Relaxed surfaces of TcZr7Sn16FO47 (Cm)

Miller indices refer to the conventional cell with roughly a = 10.6 Å, b = 18.3 Å, c = 9.2 Å, beta = 90.0°. A slab's termination, or an adsorbate's site, needn't be the most stable one. Unless it was free, the lattice is the bulk crystal's, which may come from another functional.

A (111) slab (2 F, 94 O, 32 Sn, 2 Tc and 14 Zr atoms, net moment 8 μB), relaxed in r2SCAN with the first 60 atoms held:
144
Lattice="10.5352 0 0 -5.2731 12.8766 0 0 0 27.4567" pbc="T T F"
Sn -0.012 0.535 11.399
Sn 5.187 0.558 11.531
Sn 2.622 6.968 11.53
Sn -2.645 6.965 11.577
O 0.78 11.567 11.782
O -1.741 5.115 11.87
O 3.498 5.129 11.868
O -4.463 11.614 11.879
Zr 2.602 3.233 12.093
Zr 7.876 3.221 12.087
Zr -0.054 9.643 12.088
Zr 5.249 9.637 12.089
O 1.666 1.315 12.31
O 6.971 1.283 12.306
O 4.362 7.744 12.343
O -0.904 7.735 12.356
Sn 2.513 12.291 12.528
Sn 0 5.893 12.643
Sn 5.262 5.889 12.662
Sn -2.699 12.372 12.668
O 0.852 4.043 12.943
O -1.812 10.512 12.938
O 3.502 10.561 12.94
O 6.129 4.023 12.971
F 9.501 0.4 13.225
O 4.352 0.263 13.403
O 1.752 6.685 13.393
O 7.017 6.698 13.456
O 8.784 2.949 14.017
O 3.506 2.968 14.024
O 6.134 9.423 14.021
O 0.894 9.46 14
O 1.768 12.078 14.44
O -0.865 5.592 14.503
O 4.41 5.597 14.511
O -3.519 12.064 14.533
Sn -0.003 3.729 14.8
Sn 5.268 3.736 14.818
Sn -2.654 10.211 14.806
Sn 2.653 10.249 14.808
O 0.884 1.881 15.091
O 6.164 1.904 15.099
O -1.743 8.368 15.078
O 3.519 8.38 15.086
Zr 5.27 0.011 15.34
Zr 2.657 6.439 15.318
Zr 7.889 6.441 15.312
Tc -5.224 12.868 15.444
O 1.747 4.516 15.587
O 7.027 4.51 15.594
O -0.894 10.981 15.578
O 4.398 10.992 15.614
Sn 0.009 9.159 15.842
Sn 2.626 2.656 15.877
Sn 7.925 2.661 15.877
Sn 5.272 9.142 15.883
O 0.878 7.293 16.091
O 3.527 0.826 16.205
O 8.797 0.807 16.174
O 6.118 7.273 16.183
O 1.04 2.792 7.566
O 6.293 2.79 7.609
O -1.619 9.158 7.61
O 3.612 9.246 7.587
O -1.07 11.984 8.025
O 1.554 5.565 8.064
O 6.827 5.687 8.059
O 4.181 11.995 8.065
Sn 2.483 3.839 8.401
Sn 7.672 3.939 8.42
Sn -0.186 10.24 8.408
Sn 5.1 10.234 8.393
O 3.445 1.894 8.534
O 8.686 1.916 8.516
O 0.806 8.341 8.536
O 6.049 8.341 8.535
O -0.988 4.516 8.823
Tc 5.221 6.427 8.83
O -3.605 10.927 8.844
O 1.639 10.939 8.849
Zr 7.961 0.007 8.883
O 4.311 4.485 8.893
Zr -2.546 12.842 8.923
Zr 0.08 6.437 8.95
Sn -0.078 2.632 9.197
Sn 5.212 2.609 9.266
Sn -2.72 8.978 9.258
Sn 2.578 9.042 9.263
O 0.797 0.762 9.586
O 6.031 0.749 9.691
O -1.799 7.187 9.737
O 3.408 7.199 9.684
O 1.647 3.444 10.243
O 6.93 3.431 10.269
O -0.998 9.876 10.256
O 4.29 9.9 10.265
O 0.854 6.154 10.807
O -1.842 12.604 10.808
O 3.464 12.594 10.759
O 6.193 6.112 10.92
O -0.921 2.357 11.144
O 4.323 2.383 11.189
O -3.551 8.83 11.212
O 1.699 8.814 11.195
O -0.858 3.483 16.679
O 4.388 3.47 16.664
O -3.48 9.885 16.673
O 1.771 9.933 16.657
O -1.593 6.194 17.232
O 3.592 6.211 17.199
O 0.985 12.618 17.195
O -4.161 12.511 17.368
O 7.127 2.464 17.747
O -0.765 8.856 17.747
O 1.813 2.474 17.766
O 4.5 8.918 17.762
Sn 0.135 7.028 17.993
Sn 7.997 0.59 18.122
Sn 5.323 7.062 18.131
Sn 2.684 0.608 18.206
Zr -0.072 3.202 18.482
Zr 5.181 3.2 18.472
O 6.201 5.14 18.533
Zr -2.692 9.708 18.486
Zr 2.566 9.681 18.479
O 0.962 5.202 18.6
O 3.646 11.589 18.644
O -1.626 11.561 18.653
O 4.461 1.292 18.906
O 9.746 1.332 18.884
O 1.812 7.747 18.87
O 7.165 7.666 18.927
Sn 2.826 5.822 19.043
Sn 8.031 5.777 18.959
Sn 0.204 12.262 19.049
Sn 5.485 12.226 19.139
O 3.717 4.082 19.41
O 1.113 10.527 19.433
O -1.509 4.19 19.481
O -4.146 10.46 19.503
O 6.921 0.48 19.806
F -0.951 6.909 19.804
O 4.266 6.916 19.82
O 1.633 0.478 19.935

A (010) slab (2 F, 94 O, 32 Sn, 2 Tc and 14 Zr atoms, net moment 8 μB), relaxed in r2SCAN:
144
Lattice="9.1423 0 0 -0.1177 10.591 0 0 0 33.3028" pbc="T T F"
O 1.063 1.029 7.519
O 5.691 1.281 7.532
O 3.395 4.153 7.578
O 8.168 4.343 7.589
Zr 0.009 2.654 7.971
Zr 4.561 2.726 8.275
O 1.15 8.804 8.938
O 5.591 9.048 8.864
Sn 6.553 0.183 8.996
O 3.278 6.926 9.02
O 7.771 7.159 8.981
Sn 1.837 10.585 8.998
Sn 2.487 5.177 9.079
Sn 7.275 5.318 9.105
O 3.221 1.573 9.194
O 7.891 1.744 9.181
O 1.243 3.529 9.22
O 5.972 3.756 9.224
Sn 6.565 8.059 10.306
Sn 2.18 7.895 10.414
O 5.593 1.15 10.509
O 3.53 4.144 10.509
O 1.159 6.044 10.522
O 3.221 9.742 10.532
O 7.702 9.835 10.471
O 1.041 0.889 10.582
O 5.791 6.157 10.574
O 8.123 4.337 10.659
Sn 2.251 2.529 10.753
Sn 6.91 2.706 10.766
O 3.305 7.026 12.018
F 7.82 7.388 11.975
O 1.057 8.761 12.009
O 5.603 8.813 12.009
Tc 0.082 5.228 12.136
Zr 4.567 5.316 12.066
Zr 4.367 10.55 12.068
Zr 8.958 10.49 12.086
O 3.393 1.708 12.21
O 7.929 1.727 12.193
O 1.19 3.334 12.201
O 5.764 3.556 12.199
Sn 2.188 7.909 13.515
O 1.163 0.813 13.641
O 3.347 4.394 13.625
O 1.11 6.169 13.624
O 5.746 6.187 13.562
Sn 6.654 7.997 13.575
O 3.262 9.67 13.598
O 7.791 9.688 13.627
O 5.74 0.88 13.654
Sn 2.265 2.6 13.723
Sn 6.845 2.637 13.713
O 7.971 4.388 13.656
O 7.858 7.11 15.024
Sn 2.248 5.296 15.118
Sn 6.864 5.314 15.104
O 3.314 7.062 15.063
O 1.084 8.774 15.058
O 5.602 8.846 15.099
Sn 2.136 10.528 15.137
O 3.368 1.696 15.179
O 7.942 1.735 15.192
O 1.163 3.52 15.195
O 5.731 3.558 15.17
Sn 6.704 10.589 15.161
O 1.116 6.147 16.631
O 5.701 6.173 16.595
Zr -0.082 7.931 16.596
Zr 4.469 7.928 16.63
O 3.272 9.701 16.646
O 7.852 9.717 16.636
O 1.175 0.851 16.672
O 5.759 0.878 16.708
Zr -0.024 2.635 16.706
Zr 4.528 2.632 16.673
O 3.331 4.406 16.657
O 7.91 4.422 16.667
Sn 6.763 5.293 18.141
O 3.31 6.992 18.124
O 7.883 7.03 18.111
O 1.104 8.816 18.108
O 5.672 8.853 18.132
Sn 2.306 0.001 18.184
Sn 6.923 0.019 18.199
O 3.373 1.767 18.24
O 1.143 3.479 18.244
O 5.661 3.55 18.204
Sn 2.195 5.232 18.166
O 7.917 1.814 18.279
O 5.682 6.176 19.649
Sn 2.206 7.895 19.579
Sn 6.786 7.933 19.59
O 7.912 9.683 19.647
O 1.169 0.873 19.679
O 5.805 0.891 19.741
Sn 6.713 2.702 19.728
O 3.321 4.374 19.705
O 7.849 4.392 19.676
O 1.104 6.109 19.662
O 3.288 9.69 19.678
Sn 2.247 2.614 19.787
O 3.334 7.003 21.093
O 7.87 7.022 21.109
O 1.131 8.629 21.102
O 5.705 8.852 21.104
Zr 4.626 0.021 21.237
Zr 9.017 5.195 21.217
Zr 4.426 5.254 21.235
Tc 0.023 10.523 21.167
O 3.364 1.731 21.285
F 7.879 2.092 21.328
O 1.116 3.465 21.294
O 5.662 3.517 21.294
Sn 2.192 7.825 22.549
Sn 6.851 8.002 22.537
O 8.064 9.632 22.643
O 5.85 0.862 22.729
O 0.982 6.185 22.721
O 1.218 0.748 22.781
O 3.28 4.446 22.771
O 7.761 4.54 22.832
O 5.534 6.445 22.794
O 3.471 9.439 22.794
Sn 2.239 2.599 22.889
Sn 6.624 2.764 22.997
O 3.162 6.869 24.109
O 7.832 7.04 24.122
O 1.184 8.825 24.083
O 5.913 9.051 24.079
Sn 7.334 0.022 24.197
Sn 2.428 10.472 24.224
O 3.337 1.631 24.283
O 7.829 1.863 24.322
Sn 1.896 5.289 24.305
Sn 6.494 5.478 24.307
O 1.209 3.508 24.365
O 5.65 3.753 24.439
Zr 4.502 8.022 25.028
Zr -0.05 7.95 25.332
O 3.336 9.448 25.725
O 8.109 9.639 25.714
O 1.004 6.324 25.784
O 5.632 6.576 25.771

A (111) slab (2 F, 94 O, 32 Sn, 2 Tc and 14 Zr atoms, net moment 8 μB), relaxed in r2SCAN with the first 57 atoms held:
144
Lattice="10.5352 0 0 -5.2731 12.8766 0 0 0 27.4123" pbc="T T F"
O 6.965 5.636 11.28
Sn 5.209 10.177 11.547
Sn 2.602 3.821 11.555
Sn 7.83 3.783 11.553
Sn -0.056 10.184 11.565
O 8.741 1.94 11.825
O 3.468 1.952 11.833
O 6.095 8.329 11.838
O 0.84 8.352 11.847
Zr 2.605 0.011 12.065
Zr 7.838 0.012 12.06
Zr -0.055 6.459 12.088
Tc 5.26 6.44 12.191
O -0.945 4.553 12.325
O -3.577 10.965 12.334
O 1.703 10.958 12.341
O 4.347 4.564 12.361
Sn -0.043 2.731 12.589
Sn 5.221 2.714 12.63
Sn -2.698 9.104 12.624
Sn 2.6 9.109 12.624
O 0.827 0.864 12.838
O 6.067 0.844 12.93
O 3.472 7.255 12.921
O -1.798 7.275 12.952
O 1.706 3.493 13.394
O 6.987 3.453 13.41
O -0.944 9.895 13.405
O 4.347 9.899 13.412
O 0.852 6.196 14.018
O 3.479 12.612 14
O -1.844 12.653 14.029
O 6.213 6.102 14.164
O -0.891 2.378 14.45
O 4.355 2.409 14.486
O -3.532 8.826 14.5
O 1.739 8.827 14.489
Sn -0.012 0.535 14.646
Sn 5.187 0.558 14.779
Sn -2.645 6.965 14.824
Sn 2.622 6.968 14.777
O 0.78 11.567 15.03
O -1.741 5.115 15.118
O 3.498 5.129 15.115
O -4.463 11.614 15.126
Zr 2.602 3.233 15.34
Zr 7.876 3.221 15.334
Zr -0.054 9.643 15.335
Zr 5.249 9.637 15.337
O 1.666 1.315 15.558
O 6.971 1.283 15.553
O -0.904 7.735 15.603
O 4.362 7.744 15.59
Sn 2.513 12.291 15.776
Sn 0 5.893 15.891
Sn 5.262 5.889 15.91
Sn -2.699 12.372 15.916
O 3.576 5.897 7.481
O -1.799 6 7.61
O -4.309 12.391 7.584
O 0.953 12.373 7.57
O 4.089 8.74 7.932
O 1.485 2.335 8.033
O 6.769 2.325 8.01
O -1.185 8.787 7.987
Sn 5.025 7.017 8.191
Sn -0.306 7.043 8.345
Sn 2.404 0.6 8.38
Sn 7.666 0.575 8.359
O 0.644 5.069 8.397
O -1.888 11.546 8.513
O 3.379 11.516 8.511
O 5.959 5.145 8.581
O 1.566 7.652 8.728
O 9.493 1.245 8.813
O 4.245 1.26 8.822
O 6.785 7.724 8.822
Zr -0.02 3.156 8.948
Zr 2.65 9.607 8.933
Zr 5.3 3.172 8.951
Zr -2.629 9.648 8.952
Sn 2.409 5.723 9.089
Sn -0.111 12.218 9.246
Sn 7.737 5.858 9.332
Sn 5.152 12.228 9.253
O 3.396 4.007 9.663
O 8.613 3.991 9.688
O 0.752 10.368 9.683
O 5.994 10.384 9.676
F 4.04 6.798 10.004
O 1.608 0.218 10.218
O 6.871 0.22 10.209
O -1.038 6.693 10.222
O 0.832 2.98 10.753
O 6.079 2.954 10.776
O -1.825 9.382 10.773
O 3.448 9.355 10.757
O 1.669 5.61 11.063
O -0.951 12.016 11.153
O 4.29 12.01 11.155
O 0.886 4.067 16.246
O -1.775 10.53 16.239
O 3.521 10.57 16.232
O 6.158 4.035 16.28
F 9.544 0.378 16.482
O 4.352 0.301 16.624
O 1.75 6.731 16.623
O 7.033 6.721 16.688
O 3.564 2.996 17.177
O 8.852 2.959 17.161
O 6.195 9.44 17.177
O 0.948 9.475 17.154
O -0.817 5.69 17.745
O 1.782 12.169 17.66
O 4.441 5.691 17.752
O -3.457 12.138 17.778
Sn 0.012 3.837 18.164
Sn 5.312 3.84 18.197
Sn -2.619 10.285 18.173
Sn 2.69 10.376 18.175
Zr 5.144 0.027 18.475
Zr 2.524 6.484 18.474
Zr 7.788 6.452 18.521
O 0.927 1.949 18.586
O 6.214 1.933 18.614
O -1.676 8.401 18.578
O 3.562 8.429 18.575
Tc 0.068 0.012 18.754
O 7.086 4.527 18.903
O 1.783 4.56 18.883
O -0.844 10.999 18.887
O 4.456 11.008 18.923
Sn 8.082 2.52 19.013
Sn 2.758 2.631 19.03
Sn 0.155 9.092 19.004
Sn 5.399 9.085 19.046
O 8.947 0.763 19.376
O 3.683 0.901 19.376
O 6.303 7.335 19.394
O 1.057 7.356 19.38
O -1.057 3.641 19.827
O 4.202 3.697 19.836
O -3.661 10.103 19.849
O 1.573 10.198 19.807

A (021) slab (2 F, 94 O, 32 Sn, 2 Tc and 14 Zr atoms, net moment 4 μB), relaxed in r2SCAN with the first 56 atoms held:
144
Lattice="10.5917 0 0 -5.1943 12.9041 0 0 0 27.8646" pbc="T T F"
O 3.593 2.432 11.801
O 8.873 2.4 11.769
O 0.944 8.852 11.782
O 6.24 8.865 11.769
Sn 7.993 0.545 12.05
Sn 5.331 7.026 12.046
Sn 2.716 0.556 12.078
Sn 0.067 7.008 12.128
O 4.464 5.173 12.348
O -0.843 5.166 12.427
O -3.39 11.616 12.372
O 1.897 11.612 12.356
Zr 0.076 3.228 12.594
Zr 5.327 3.229 12.594
Zr -2.548 9.697 12.615
Zr 2.748 9.701 12.61
O 6.242 1.319 12.85
O 0.938 1.324 12.854
O -1.717 7.735 12.872
O 3.606 7.782 12.856
Sn 7.946 5.899 13.02
Sn 5.434 12.382 13.115
Sn 2.717 5.937 13.163
Sn 0.158 12.375 13.151
O 1.837 4.084 13.447
O 7.146 4.058 13.421
O -0.747 10.526 13.443
O 4.548 10.533 13.437
O 3.6 0.273 13.913
O 8.876 0.267 13.905
O 6.262 6.702 13.872
O 0.986 6.737 13.952
O 4.464 2.989 14.54
O -0.843 3.068 14.533
O -3.399 9.449 14.527
O 1.906 9.465 14.53
F -1.956 5.625 14.982
O 3.634 5.633 14.99
O -4.279 12.098 14.975
O 1.017 12.07 15.003
Sn 7.946 3.665 15.263
Sn 2.717 3.807 15.301
Sn 0.138 10.212 15.294
Sn 5.454 10.248 15.287
O 7.058 1.878 15.584
O 1.81 1.967 15.586
O -0.748 8.372 15.577
O 4.579 8.409 15.579
Zr 2.701 0.036 15.802
Zr 5.402 6.476 15.83
Zr 2.803 12.901 15.842
Tc 0.199 6.527 15.88
O 6.262 4.519 16.063
O 0.986 4.599 16.098
O -1.614 11.005 16.08
O 3.702 11.012 16.086
O -4.643 12.859 7.81
O 1.7 2.862 8.142
O 4.381 9.45 8.141
O 6.954 2.744 8.152
O -0.984 9.216 8.171
O 6.449 5.593 8.519
O 1.124 5.608 8.593
O -1.46 12.06 8.596
F 3.65 12.145 8.745
Sn 0.205 3.855 8.931
Sn 5.536 3.864 8.93
Sn -2.406 10.345 8.956
Sn 2.842 10.271 8.981
O 4.498 1.953 9.103
O 1.893 8.376 9.088
O 7.165 8.414 9.063
O -0.73 1.925 9.184
Tc 0.167 0.081 9.391
O -1.639 4.515 9.355
O 3.705 4.553 9.393
Zr 7.916 6.494 9.406
O 1.043 10.973 9.358
Zr 5.224 0.033 9.467
Zr 2.607 6.437 9.503
O -4.197 10.994 9.598
Sn 8.053 2.599 9.818
Sn 2.741 2.688 9.819
Sn 0.098 9.048 9.837
Sn 5.426 9.154 9.846
O 1.845 0.82 10.229
O 7.131 0.775 10.22
O 4.534 7.29 10.18
O -0.757 7.201 10.255
O 1.043 3.533 10.779
O 6.327 3.49 10.77
O -1.574 9.932 10.78
O 3.692 9.961 10.776
O 7.087 6.215 11.217
O 4.603 12.697 11.239
O 1.827 6.21 11.33
O -0.736 12.668 11.307
Sn 0.087 2.742 16.382
Sn 5.345 2.673 16.405
Sn -2.487 9.121 16.361
Sn 2.832 9.157 16.397
O 9.724 0.928 16.747
O 7.167 7.31 16.729
O 4.452 0.852 16.765
O 2.052 7.35 16.804
O 3.604 3.52 17.143
O 8.89 3.584 17.061
O 1.028 9.959 17.127
O 6.344 9.991 17.118
O -0.823 6.276 17.629
O 4.518 6.256 17.693
O 1.872 12.641 17.652
O -3.458 12.75 17.658
O 0.904 2.53 18.227
O -1.707 8.967 18.224
O 6.22 2.464 18.261
O 3.675 9.01 18.27
Sn 5.386 0.588 18.633
Sn -0.028 0.696 18.682
Sn -2.557 7.131 18.655
Sn 2.792 7.151 18.693
Zr 8.177 3.354 18.929
Zr 2.845 3.292 18.997
Zr 0.239 9.708 18.964
Zr 5.561 9.788 18.962
O 1.855 5.218 19.105
O 7.11 5.243 19.109
O -0.785 11.667 19.12
O 4.446 11.731 19.109
O 3.642 1.35 19.429
O 8.821 1.492 19.409
O 0.989 7.801 19.394
O 6.27 7.855 19.392
Sn 0.008 5.914 19.46
Sn 5.284 5.899 19.543
Sn -2.638 12.397 19.491
Sn 2.566 12.34 19.644
O -0.922 4.193 19.82
O 4.354 4.149 19.858
O 1.705 10.505 19.898
O -3.556 10.677 19.873
O 1.138 0.604 20.295
O -1.441 6.973 20.286
O 3.85 6.956 20.363

A (11-1) slab (2 F, 94 O, 32 Sn, 2 Tc and 14 Zr atoms, net moment 8 μB), relaxed in r2SCAN with the first 60 atoms held:
144
Lattice="10.5352 0 0 -5.16 13.0009 0 0 0 27.3059" pbc="T T F"
O 7.078 5.711 11.244
O -0.752 12.181 11.21
O 4.524 12.189 11.215
O 1.83 5.618 11.258
Sn 2.575 3.706 11.467
Sn 7.899 3.845 11.549
Sn 0.113 10.321 11.508
Sn 5.375 10.34 11.504
O 6.326 8.594 11.714
O 3.541 1.93 11.786
O 8.753 1.958 11.827
O 0.965 8.447 11.808
Tc 5.373 6.62 12.049
Zr 0.059 6.517 12.068
Zr -2.533 12.989 12.06
Zr 2.77 12.995 12.058
O -0.859 4.579 12.317
O -3.405 11.133 12.314
O 1.865 11.07 12.301
F 4.29 4.401 12.454
Sn 5.312 2.574 12.586
Sn -0.024 2.707 12.61
Sn 2.735 9.205 12.582
Sn -2.532 9.253 12.579
O 6.151 0.766 12.913
O 0.856 0.857 12.893
O 3.586 7.349 12.866
O -1.684 7.38 12.885
O 1.76 3.48 13.336
O -0.791 10.031 13.349
O 6.99 3.485 13.368
O 4.475 10.017 13.359
O 6.208 6.264 13.938
O 0.953 6.273 13.961
O -1.63 12.752 13.987
O 3.632 12.76 13.999
O 4.434 2.375 14.429
O -3.419 8.925 14.438
O 1.852 8.914 14.44
O -0.856 2.411 14.46
Sn -2.585 7.049 14.714
Sn 2.714 7.049 14.719
Sn 5.282 0.513 14.779
Sn 0.01 0.555 14.762
O -1.705 5.196 15.024
O 3.573 5.189 15.004
O -4.288 11.693 15.041
O 1.007 11.673 15.077
Zr 2.665 3.258 15.273
Zr 7.926 3.264 15.285
Zr 0.059 9.759 15.257
Zr 5.362 9.761 15.251
O 1.776 1.334 15.502
O 7.03 1.317 15.543
O -0.831 7.829 15.506
O 4.46 7.836 15.511
Sn 0.057 5.988 15.793
Sn 5.322 5.971 15.786
Sn -2.541 12.477 15.829
Sn 2.766 12.479 15.867
O -1.502 5.994 7.631
O -4.111 12.596 7.562
O 1.152 12.557 7.585
O 3.744 6.021 7.656
O 1.579 2.404 8.038
O 6.86 2.379 8.036
O -0.985 8.853 8.003
O 4.276 8.862 7.998
Sn 7.755 0.626 8.382
Sn 2.494 0.653 8.365
Sn -0.073 7.12 8.387
Sn 5.187 7.135 8.407
O 6.165 5.189 8.549
O -1.696 11.69 8.529
O 3.579 11.693 8.539
O 0.912 5.189 8.588
O 4.326 1.317 8.809
O 9.585 1.309 8.809
O 7.03 7.803 8.807
Zr 0.083 3.291 8.887
Zr 5.402 3.29 8.908
O 1.755 7.801 8.86
Zr -2.436 9.765 8.918
Zr 2.83 9.769 8.915
Sn 5.355 12.42 9.241
Sn 2.674 5.921 9.338
Sn 7.922 5.921 9.297
Sn 0.069 12.406 9.257
O 0.92 10.542 9.65
O 6.189 10.571 9.63
O 3.515 4.039 9.733
O 8.722 4.036 9.697
O 1.69 0.272 10.207
O 6.936 0.269 10.221
O -0.89 6.766 10.229
O 4.397 6.778 10.254
O 0.821 2.963 10.735
O -1.635 9.531 10.738
O 3.607 9.522 10.741
O 6.114 3.053 10.786
O 0.95 4.148 16.171
O 6.199 4.135 16.177
O -1.653 10.632 16.211
O 3.637 10.604 16.253
O 9.637 0.319 16.541
O 4.386 0.286 16.611
O 1.827 6.791 16.563
O 7.089 6.782 16.574
O 3.632 3.055 17.121
O 8.905 3.067 17.104
O 1.005 9.51 17.126
O 6.294 9.514 17.145
O -0.735 5.784 17.662
O 4.503 5.786 17.654
O 1.892 12.236 17.71
O -3.337 12.287 17.698
Sn 0.076 3.913 18.077
Sn 5.36 3.914 18.089
Sn -2.561 10.424 18.125
Sn 2.701 10.364 18.064
Zr 5.162 0.027 18.444
Zr 2.578 6.516 18.406
Zr 7.9 6.472 18.39
Tc 0.08 0.206 18.503
O 6.25 1.991 18.527
O 1.01 2.057 18.502
O -1.649 8.5 18.547
O 3.672 8.521 18.558
O 1.844 4.632 18.823
O 7.145 4.589 18.787
F 4.46 11.169 18.846
Sn 8.117 2.606 18.934
Sn 5.551 8.961 18.949
O -0.78 11.109 18.87
Sn 2.844 2.695 18.982
Sn 0.189 9.168 18.972
O 9.022 0.875 19.31
O 1.133 7.437 19.304
O 3.726 0.954 19.358
O 6.425 7.272 19.389
O -1.011 3.745 19.732
O 1.667 10.229 19.75
O 4.276 3.797 19.755
O -3.712 10.193 19.758
